Relaxed structures from a DFT study of F on O's site in amorphous In-Zn oxide (In:Zn = 1:3)

They can include metastable forms and reference structures, such as a clean host or a free molecule. Learned potentials proposed many of the starting structures, and made any amorphous part.

A periodic cell (FIn18O80Zn54, charge +1), relaxed in r2SCAN:
153
Lattice="12.3963 0 0 0 12.3963 0 0 0 12.3963" pbc="T T T"
Zn 5.507 2.039 0.142
O 2.633 4.534 0.13
In 10.108 6.809 0.133
O 1.758 7.258 0.192
O 11.109 8.716 0.189
O 10.411 2.106 0.265
O 1.583 1.487 0.365
Zn 7.263 4.457 0.379
Zn 5.228 11.277 0.495
O 9.103 5.034 0.576
Zn 7.241 8.819 0.704
Zn 3.314 8.213 0.896
Zn 0.618 5.71 0.976
O 1.233 10.246 1.107
Zn 12.25 2.032 1.197
Zn 8.67 2.175 1.154
O 4.679 6.719 1.19
O 4.674 0.671 1.345
O 5.707 3.737 1.347
Zn 12.199 11.521 1.374
O 8.736 8.057 1.553
O 6.566 10.357 1.631
Zn 2.786 0.957 1.831
O 12.069 3.875 1.785
In 3.839 4.735 1.762
O 11.398 6.604 2.031
In 8.444 11.141 2
Zn 10.571 8.922 2.068
O 7.925 0.694 2.192
In 10.21 4.637 2.346
O 10.486 10.896 2.314
O 1.925 5.464 2.585
O 12.159 0.649 2.658
Zn 5.96 0.641 2.776
O 8.578 3.375 2.771
O 3.375 8.497 2.835
Zn 2.009 10.004 2.918
O 6.83 6.057 3.026
In 5.267 7.492 3.141
O 2.32 2.407 3.21
Zn 0.966 3.882 3.254
O 2.354 11.926 3.279
In 6.464 4.039 3.466
In 8.352 7.338 3.63
O 4.418 4.451 3.759
Zn 10.853 12.12 3.839
Zn 8.428 1.741 3.852
In 2.16 7.012 3.908
O 10.077 8.552 3.922
O 0.819 8.638 3.956
O 6.503 2.035 4.066
O 9.86 5.68 4.113
In 11.552 7.045 4.206
In 1.092 1.04 4.288
O 6.659 8.538 4.251
O 5.577 11.827 4.273
Zn 3.571 3.022 4.662
O 8.529 11.057 4.653
Zn 3.704 11.686 4.681
O 9.92 1.11 4.835
O 0.027 2.98 4.797
F 4.02 6.893 4.825
Zn 6.657 10.374 4.777
O 0.744 5.978 5.164
O 11.834 11.013 5.312
O 3.963 1.236 5.458
Zn 8.593 5.042 5.525
Zn 5.87 0.948 5.604
In 10.064 9.883 5.567
O 2.935 10.151 5.556
O 6.691 4.321 5.72
Zn 10.806 2.549 5.822
O 8.305 6.904 5.798
In 0.934 9.527 5.936
Zn 8.699 0.1 6.076
Zn 0.877 4.161 6.099
O 11.512 8.075 6.225
O 1.208 0.687 6.322
O 2.726 3.581 6.423
O 9.338 3.657 6.542
Zn 5.248 5.232 6.523
O 5.872 9.911 6.663
In 6.992 8.116 6.829
In 3.923 8.863 6.835
O 7.265 1.065 6.872
Zn 9.842 7.326 6.946
Zn 7.502 2.983 7.011
O 5.092 7.144 7.028
O 8.905 9.098 7.141
Zn 12.224 12.001 7.139
In 2.95 1.43 7.236
Zn 0.39 6.7 7.165
O 1.989 7.973 7.165
O 10.031 11.733 7.323
O 11.142 2.288 7.782
O 0.077 4.818 7.79
O 1.008 10.473 7.924
Zn 10.533 4.236 8.095
O 4.209 0.025 8.341
Zn 2.749 4.269 8.289
Zn 5.632 10.969 8.32
O 4.636 4.79 8.364
O 9.871 6.135 8.391
Zn 9.102 10.488 8.509
Zn 10.331 0.769 8.661
Zn 0.331 2.262 8.814
O 7.024 7.192 8.818
O 2.26 2.36 8.95
O 7.179 3.615 8.867
Zn 5.08 6.636 8.941
O 4.044 9.691 8.892
Zn 2.647 11.164 8.882
Zn 1.462 8.613 8.964
O 0.02 7.323 9.117
O 12.166 0.188 9.179
O 7.324 10.439 9.345
Zn 10.619 7.759 9.551
In 8.243 5.629 9.668
O 10.494 9.764 9.709
Zn 12.23 10.699 9.675
Zn 5.459 3.856 9.874
O 2.021 4.916 9.942
Zn 0.198 5.53 9.852
O 9.713 3.984 10.04
O 9.014 0.615 10.077
Zn 7.591 8.592 10.072
Zn 4.267 0.656 10.25
In 8.263 2.519 10.225
O 4.153 7.117 10.54
O 1.219 9.618 10.601
O 2.47 12.194 10.588
O 9.087 7.384 10.748
Zn 4.527 9.076 10.675
O 0.169 2.634 10.757
Zn 7.497 11.72 10.842
O 4.42 2.547 10.907
O 6.583 5.2 11.043
Zn 0.662 0.629 11.066
In 2.261 3.023 11.167
Zn 2.674 6.12 11.291
O 5.747 12.284 11.272
Zn 11.032 3.703 11.525
O 6.317 8.482 11.519
Zn 10.307 10.148 11.607
O 11.754 5.552 11.667
Zn 10.081 0.427 11.774
Zn 5.605 6.654 11.86
Zn 2.279 10.812 11.91
O 11.701 11.759 11.867
O 7.413 2.479 12.084
Zn 0.595 8.719 12.249
O 8.829 11.234 12.225
O 3.925 9.857 12.355

A periodic cell (FIn18O80Zn54, charge +1), relaxed in HSE06:
153
Lattice="12.3963 0 0 0 12.3963 0 0 0 12.3963" pbc="T T T"
O 2.686 4.518 0.125
In 10.106 6.807 0.135
Zn 5.491 2.09 0.151
O 1.762 7.253 0.198
O 11.104 8.704 0.201
O 10.414 2.106 0.256
O 1.581 1.496 0.376
Zn 7.271 4.468 0.379
Zn 5.224 11.297 0.449
O 9.111 5.044 0.595
Zn 7.218 8.817 0.74
Zn 3.319 8.205 0.912
Zn 0.598 5.733 0.998
O 1.229 10.235 1.118
Zn 12.242 2.029 1.219
Zn 8.679 2.201 1.154
O 4.693 6.719 1.201
O 4.686 0.684 1.328
O 5.711 3.762 1.347
Zn 12.195 11.51 1.385
O 8.724 8.03 1.55
O 6.598 10.417 1.574
Zn 2.794 0.96 1.839
O 12.041 3.874 1.805
In 3.844 4.749 1.765
In 8.466 11.189 1.867
O 11.389 6.607 2.049
Zn 10.537 8.91 2.076
O 7.947 0.704 2.185
O 10.455 10.887 2.306
In 10.2 4.656 2.363
O 1.926 5.461 2.579
O 12.143 0.629 2.678
Zn 5.974 0.61 2.767
O 8.583 3.386 2.775
O 3.368 8.465 2.853
Zn 2.01 9.994 2.927
O 6.815 6.04 3.071
O 2.299 2.393 3.22
In 5.251 7.459 3.162
Zn 0.956 3.88 3.254
O 2.352 11.922 3.286
In 6.447 4.024 3.461
In 8.332 7.346 3.628
O 4.407 4.419 3.739
Zn 8.428 1.749 3.846
In 2.144 6.999 3.908
O 10.064 8.539 3.932
Zn 10.819 12.101 3.853
O 6.502 2.03 4.041
O 0.822 8.627 3.974
O 9.84 5.701 4.117
O 6.656 8.573 4.131
In 11.541 7.044 4.213
In 1.08 1.036 4.283
O 5.58 11.818 4.274
Zn 3.552 3.008 4.663
O 8.545 11.046 4.742
Zn 3.705 11.686 4.687
O 9.908 1.112 4.843
O 0.025 2.974 4.803
F 4.001 6.84 4.825
Zn 6.68 10.371 4.769
O 0.731 5.971 5.143
O 11.82 10.975 5.322
O 3.963 1.23 5.47
Zn 8.553 5.052 5.508
Zn 5.876 0.955 5.583
In 10.061 9.853 5.576
O 2.937 10.142 5.567
O 6.675 4.31 5.715
Zn 10.795 2.553 5.821
O 8.251 6.924 5.794
In 0.94 9.521 5.936
Zn 8.71 0.097 6.11
Zn 0.869 4.159 6.103
O 11.502 8.047 6.219
O 1.205 0.668 6.305
O 2.712 3.565 6.427
O 9.339 3.687 6.535
Zn 5.252 5.251 6.518
O 5.878 9.891 6.66
In 3.924 8.867 6.841
O 7.264 1.082 6.86
Zn 9.822 7.295 6.913
In 7.004 8.131 6.895
Zn 7.513 2.993 7.019
O 5.1 7.164 7.026
Zn 12.218 11.99 7.135
In 2.931 1.422 7.223
Zn 0.387 6.702 7.161
O 1.988 7.979 7.154
O 8.928 9.078 7.162
O 10.056 11.745 7.352
O 11.149 2.308 7.782
O 0.076 4.828 7.79
O 1.01 10.468 7.923
Zn 10.53 4.249 8.087
O 4.191 0.02 8.325
Zn 2.762 4.246 8.298
Zn 5.627 10.961 8.315
O 4.64 4.793 8.357
O 9.856 6.147 8.392
Zn 9.133 10.479 8.51
Zn 10.345 0.791 8.66
Zn 0.334 2.26 8.827
O 7.018 7.191 8.841
O 2.27 2.345 8.943
O 7.195 3.623 8.88
Zn 5.074 6.632 8.938
O 4.05 9.685 8.89
Zn 2.653 11.163 8.887
Zn 1.446 8.613 8.956
O 0.022 7.318 9.119
O 12.176 0.2 9.189
O 7.342 10.424 9.325
Zn 10.618 7.759 9.54
In 8.251 5.64 9.677
O 10.517 9.759 9.711
Zn 12.243 10.71 9.668
Zn 5.47 3.861 9.867
Zn 0.212 5.534 9.855
O 2.027 4.904 9.951
O 9.012 0.665 10.062
O 9.715 4.006 10.053
Zn 7.593 8.591 10.1
Zn 4.26 0.665 10.233
In 8.272 2.554 10.246
O 4.152 7.114 10.541
O 1.215 9.612 10.604
O 2.472 12.184 10.597
Zn 4.527 9.069 10.683
O 0.187 2.645 10.764
O 9.096 7.378 10.754
Zn 7.509 11.743 10.785
O 4.418 2.55 10.898
O 6.596 5.207 11.044
Zn 0.683 0.636 11.077
In 2.265 3.029 11.173
O 5.744 12.249 11.207
Zn 2.682 6.108 11.304
Zn 11.042 3.713 11.535
O 6.319 8.48 11.537
Zn 10.348 10.148 11.604
Zn 10.113 0.446 11.727
O 11.757 5.563 11.678
Zn 5.602 6.657 11.854
Zn 2.275 10.789 11.908
O 11.715 11.763 11.875
O 7.413 2.489 12.086
O 8.858 11.255 12.155
Zn 0.595 8.713 12.257
O 3.922 9.85 12.36

A periodic cell (FIn18O80Zn54, charge -1), relaxed in r2SCAN:
153
Lattice="12.3963 0 0 0 12.3963 0 0 0 12.3963" pbc="T T T"
Zn 5.567 1.997 0.081
O 1.763 7.289 0.102
In 10.058 6.861 0.19
O 11.144 8.734 0.191
O 10.428 2.147 0.305
O 1.587 1.63 0.385
Zn 7.284 4.454 0.401
Zn 5.266 11.317 0.532
O 9.094 5.063 0.617
Zn 7.244 8.863 0.694
Zn 3.358 8.236 0.753
Zn 0.515 5.796 0.926
Zn 8.678 2.172 1.182
O 4.699 6.73 1.169
O 1.289 10.276 1.183
O 4.709 0.729 1.336
Zn 12.264 2.104 1.257
O 5.782 3.693 1.377
Zn 12.238 11.532 1.445
O 8.736 8.107 1.564
In 3.911 4.708 1.742
O 6.592 10.379 1.664
Zn 2.844 1.18 1.796
O 12.076 3.938 1.845
O 11.366 6.66 2.039
Zn 10.71 8.875 2.132
In 8.501 11.093 2.11
O 7.991 0.671 2.213
O 1.979 5.512 2.269
In 10.206 4.637 2.36
O 10.559 10.844 2.368
Zn 6.011 0.677 2.743
O 12.106 0.702 2.674
O 3.39 8.583 2.659
O 8.604 3.363 2.803
O 6.797 6.069 3.023
Zn 2.197 10.227 2.98
In 5.231 7.532 3.104
O 2.296 2.642 3.204
O 2.391 12.242 3.151
Zn 0.95 4.141 3.355
In 1.996 7.172 3.436
In 6.49 4.037 3.471
In 8.304 7.347 3.635
O 4.454 4.489 3.758
Zn 8.466 1.722 3.878
O 10.024 8.505 3.939
O 0.599 8.582 3.919
Zn 10.898 12.089 3.892
O 6.544 2.035 4.054
O 9.811 5.679 4.112
In 1.085 1.211 4.229
O 6.61 8.558 4.239
O 5.576 11.884 4.226
In 11.506 6.991 4.305
F 3.755 6.957 4.632
O 8.553 11.029 4.568
Zn 3.686 11.853 4.614
Zn 3.559 3.103 4.688
O 0.813 5.775 4.745
Zn 6.624 10.416 4.728
O 12.368 3.018 4.841
O 9.932 1.08 4.889
O 2.74 10.245 4.927
O 11.788 10.932 5.325
O 3.998 1.293 5.469
Zn 8.625 5.021 5.523
Zn 5.898 0.97 5.595
In 10.044 9.806 5.573
O 6.815 4.173 5.718
O 8.129 6.852 5.806
In 1.055 9.582 5.842
Zn 10.827 2.506 5.889
Zn 8.702 0.006 6.07
Zn 0.818 4.247 6.132
O 1.142 0.66 6.242
O 11.34 7.908 6.262
O 2.614 3.462 6.412
O 9.415 3.698 6.597
In 3.028 6.406 6.607
O 6.096 10.099 6.614
In 6.802 8.18 6.749
O 7.31 1.032 6.847
Zn 5.612 5.049 6.793
O 5.08 6.947 6.944
Zn 7.661 2.889 7.044
Zn 9.61 7.283 6.99
O 1.744 7.98 7.079
O 8.822 9.087 7.099
Zn 12.188 11.959 7.088
In 2.85 1.407 7.191
O 10.037 11.696 7.35
Zn 0.102 6.852 7.428
O 11.132 2.26 7.849
O 12.381 4.928 7.773
O 0.995 10.482 7.869
Zn 4.924 10.693 7.872
Zn 10.549 4.238 8.162
Zn 2.755 4.26 8.283
O 4.001 12.376 8.305
O 4.69 4.724 8.482
O 9.912 6.19 8.479
Zn 9.055 10.444 8.498
Zn 10.365 0.696 8.713
O 7.008 7.173 8.781
Zn 0.331 2.217 8.854
O 2.251 2.379 8.942
O 7.235 3.61 8.862
Zn 5.079 6.68 8.927
Zn 1.757 8.694 8.961
O 3.732 9.668 9.041
Zn 2.44 11.254 9.037
O 12.218 0.156 9.206
O 0.121 7.452 9.332
O 7.455 10.335 9.501
Zn 10.642 7.781 9.632
Zn 12.211 10.631 9.596
In 8.247 5.63 9.687
O 10.495 9.76 9.733
O 1.98 4.892 9.946
Zn 0.221 5.602 9.936
Zn 5.514 3.817 9.963
O 9.061 0.603 10.135
O 9.731 3.997 10.068
Zn 7.606 8.542 10.087
Zn 4.342 0.565 10.204
In 8.312 2.499 10.224
O 4.16 7.149 10.522
O 1.256 9.746 10.606
Zn 4.587 9.136 10.67
O 2.477 12.316 10.707
O 4.484 2.44 10.846
O 0.166 2.638 10.77
O 9.074 7.356 10.79
Zn 7.525 11.655 10.866
Zn 0.62 0.65 11.137
In 2.316 2.977 11.13
O 6.611 5.184 11.063
Zn 2.72 6.088 11.269
O 5.811 12.328 11.318
Zn 11.049 3.7 11.539
O 6.306 8.454 11.539
Zn 10.329 10.186 11.635
O 11.721 5.563 11.705
Zn 5.6 6.633 11.842
Zn 10.066 0.436 11.88
Zn 2.302 10.887 11.986
O 11.706 11.797 11.953
O 7.466 2.49 12.08
Zn 0.623 8.789 12.198
O 3.073 4.474 12.319
O 3.967 9.932 12.345
O 8.86 11.242 12.314

A periodic cell (FIn18O80Zn54, charge -1), relaxed in HSE06:
153
Lattice="12.3963 0 0 0 12.3963 0 0 0 12.3963" pbc="T T T"
Zn 5.555 2.025 0.085
O 1.77 7.287 0.099
In 10.068 6.85 0.188
O 11.14 8.722 0.192
O 10.431 2.146 0.297
O 1.587 1.639 0.386
Zn 7.287 4.46 0.399
Zn 5.265 11.331 0.497
O 9.102 5.065 0.624
Zn 7.236 8.872 0.719
Zn 3.354 8.225 0.783
Zn 0.517 5.805 0.935
Zn 8.688 2.19 1.184
O 4.711 6.727 1.183
O 1.289 10.266 1.19
O 4.718 0.737 1.329
Zn 12.262 2.1 1.273
O 5.774 3.715 1.37
Zn 12.236 11.521 1.45
O 8.728 8.075 1.555
O 6.621 10.429 1.629
In 3.905 4.725 1.742
Zn 2.844 1.179 1.797
O 12.05 3.934 1.858
O 11.356 6.654 2.039
Zn 10.667 8.865 2.122
In 8.514 11.129 2.054
O 8.008 0.684 2.21
O 1.978 5.521 2.282
In 10.196 4.652 2.365
O 10.539 10.839 2.362
Zn 6.022 0.653 2.739
O 12.102 0.686 2.688
O 3.378 8.54 2.691
O 8.603 3.377 2.8
Zn 2.204 10.214 2.983
O 6.78 6.054 3.062
In 5.213 7.499 3.131
O 2.386 12.241 3.147
O 2.277 2.631 3.209
Zn 0.933 4.136 3.355
In 6.469 4.025 3.46
In 1.987 7.147 3.483
In 8.285 7.348 3.627
O 4.441 4.465 3.739
Zn 8.462 1.737 3.872
O 10.006 8.492 3.931
O 0.601 8.562 3.942
Zn 10.875 12.08 3.9
O 6.538 2.037 4.032
O 9.789 5.693 4.102
O 6.611 8.578 4.144
In 1.078 1.209 4.226
O 5.584 11.875 4.229
In 11.49 6.991 4.294
O 8.568 11.027 4.598
Zn 3.688 11.864 4.599
Zn 3.539 3.094 4.689
O 0.772 5.762 4.73
F 3.751 6.921 4.658
Zn 6.639 10.406 4.734
O 9.924 1.088 4.887
O 12.373 3.006 4.853
O 2.736 10.257 4.926
O 11.767 10.905 5.33
O 3.997 1.285 5.479
Zn 8.591 5.026 5.5
Zn 5.9 0.978 5.577
In 10.034 9.778 5.557
O 6.797 4.167 5.711
O 8.095 6.867 5.801
In 1.057 9.608 5.83
Zn 10.819 2.514 5.887
Zn 8.718 0.005 6.085
Zn 0.825 4.25 6.136
O 1.142 0.639 6.223
O 11.308 7.871 6.244
O 2.602 3.435 6.412
O 9.41 3.72 6.583
O 6.083 10.067 6.612
In 3.027 6.445 6.671
O 7.317 1.049 6.824
Zn 5.593 5.074 6.761
In 6.819 8.182 6.807
O 5.096 6.969 6.959
Zn 9.593 7.263 6.974
O 1.719 8.017 7.048
Zn 7.662 2.903 7.051
O 8.836 9.085 7.098
Zn 12.178 11.956 7.086
In 2.83 1.401 7.179
Zn 0.102 6.856 7.409
O 10.055 11.716 7.37
O 11.134 2.278 7.848
O 12.377 4.932 7.78
Zn 4.892 10.679 7.849
O 0.991 10.497 7.871
Zn 10.54 4.25 8.149
Zn 2.782 4.255 8.28
O 3.984 12.373 8.287
O 4.722 4.709 8.475
O 9.897 6.197 8.481
Zn 9.096 10.431 8.499
Zn 10.374 0.719 8.716
O 7.022 7.171 8.801
Zn 0.333 2.227 8.861
O 2.259 2.367 8.936
O 7.266 3.6 8.882
Zn 5.1 6.646 8.939
Zn 1.732 8.71 8.943
O 3.724 9.664 9.045
Zn 2.444 11.257 9.044
O 12.221 0.174 9.216
O 0.129 7.444 9.316
O 7.5 10.323 9.505
Zn 10.654 7.775 9.632
Zn 12.217 10.651 9.603
In 8.263 5.637 9.702
O 10.519 9.752 9.74
Zn 0.242 5.596 9.916
Zn 5.539 3.807 9.956
O 1.998 4.878 9.955
O 9.064 0.64 10.133
O 9.74 4.014 10.079
Zn 7.616 8.539 10.115
Zn 4.335 0.578 10.191
In 8.335 2.526 10.256
O 4.174 7.135 10.527
O 1.249 9.744 10.609
Zn 4.57 9.119 10.68
O 2.483 12.307 10.718
O 4.481 2.451 10.844
O 0.182 2.649 10.774
O 9.092 7.347 10.799
Zn 7.535 11.672 10.837
Zn 0.638 0.659 11.141
In 2.317 2.989 11.128
O 6.628 5.193 11.062
Zn 2.733 6.079 11.278
O 5.81 12.319 11.282
Zn 11.065 3.709 11.545
O 6.311 8.457 11.554
Zn 10.344 10.183 11.636
O 11.735 5.572 11.701
Zn 5.608 6.641 11.846
Zn 10.09 0.441 11.856
Zn 2.303 10.863 11.981
O 11.721 11.799 11.956
O 7.466 2.498 12.087
Zn 0.622 8.783 12.204
O 3.061 4.464 12.339
O 8.878 11.259 12.29
O 3.966 9.918 12.357
